Relaxed point defects in Cu (Fm-3m)

Each is one defect in a periodic cell, named by the atoms that it adds and removes. Nearby atoms may have rearranged, and its site needn't be the most stable one. Unless it was free, the lattice is the bulk crystal's, which may come from another functional.

One Cu vacancy (Cu63), relaxed in r2SCAN:
63
Lattice="7.1533 0 -7.1533 -7.1533 -7.1533 0 0 7.1533 -7.1533" pbc="T T T"
Cu -1.785 -1.785 -10.734
Cu 1.785 -1.785 -10.734
Cu 0 0 -10.737
Cu -1.785 1.785 -10.734
Cu 1.785 1.785 -10.734
Cu 3.577 3.577 -10.73
Cu -1.785 -3.58 -8.938
Cu 1.785 -3.58 -8.938
Cu -3.58 -1.785 -8.938
Cu 0 -1.786 -8.939
Cu 3.58 -1.785 -8.938
Cu -1.786 0 -8.939
Cu 1.786 0 -8.939
Cu -3.58 1.785 -8.938
Cu 0 1.786 -8.939
Cu 3.58 1.785 -8.938
Cu -1.785 3.58 -8.938
Cu 1.785 3.58 -8.938
Cu 0 -3.584 -7.153
Cu -1.786 -1.786 -7.153
Cu 1.786 -1.786 -7.153
Cu -3.584 0 -7.153
Cu 0 0 -7.153
Cu 3.584 0 -7.153
Cu -1.786 1.786 -7.153
Cu 1.786 1.786 -7.153
Cu 5.382 1.772 -7.153
Cu 0 3.584 -7.153
Cu 3.577 3.577 -7.153
Cu 1.772 5.382 -7.153
Cu 0 -5.382 -5.382
Cu -1.785 -3.58 -5.368
Cu 1.785 -3.58 -5.368
Cu -3.58 -1.785 -5.368
Cu 0 -1.786 -5.367
Cu 3.58 -1.785 -5.368
Cu -5.382 0 -5.382
Cu -1.786 0 -5.367
Cu 1.786 0 -5.367
Cu 5.382 0 -5.382
Cu -3.58 1.785 -5.368
Cu 0 1.786 -5.367
Cu 3.58 1.785 -5.368
Cu -1.785 3.58 -5.368
Cu 1.785 3.58 -5.368
Cu 0 5.382 -5.382
Cu -3.577 -3.577 -3.577
Cu 0 -3.577 -3.577
Cu -1.785 -1.785 -3.573
Cu 1.785 -1.785 -3.573
Cu -3.577 0 -3.577
Cu 0 0 -3.569
Cu 3.577 0 -3.577
Cu -1.785 1.785 -3.573
Cu 1.785 1.785 -3.573
Cu 0 3.577 -3.577
Cu 0 -1.772 -1.772
Cu -1.772 0 -1.772
Cu 1.772 0 -1.772
Cu 0 1.772 -1.772
Cu -5.382 -5.382 0
Cu -3.577 -3.577 0
Cu -1.772 -1.772 0
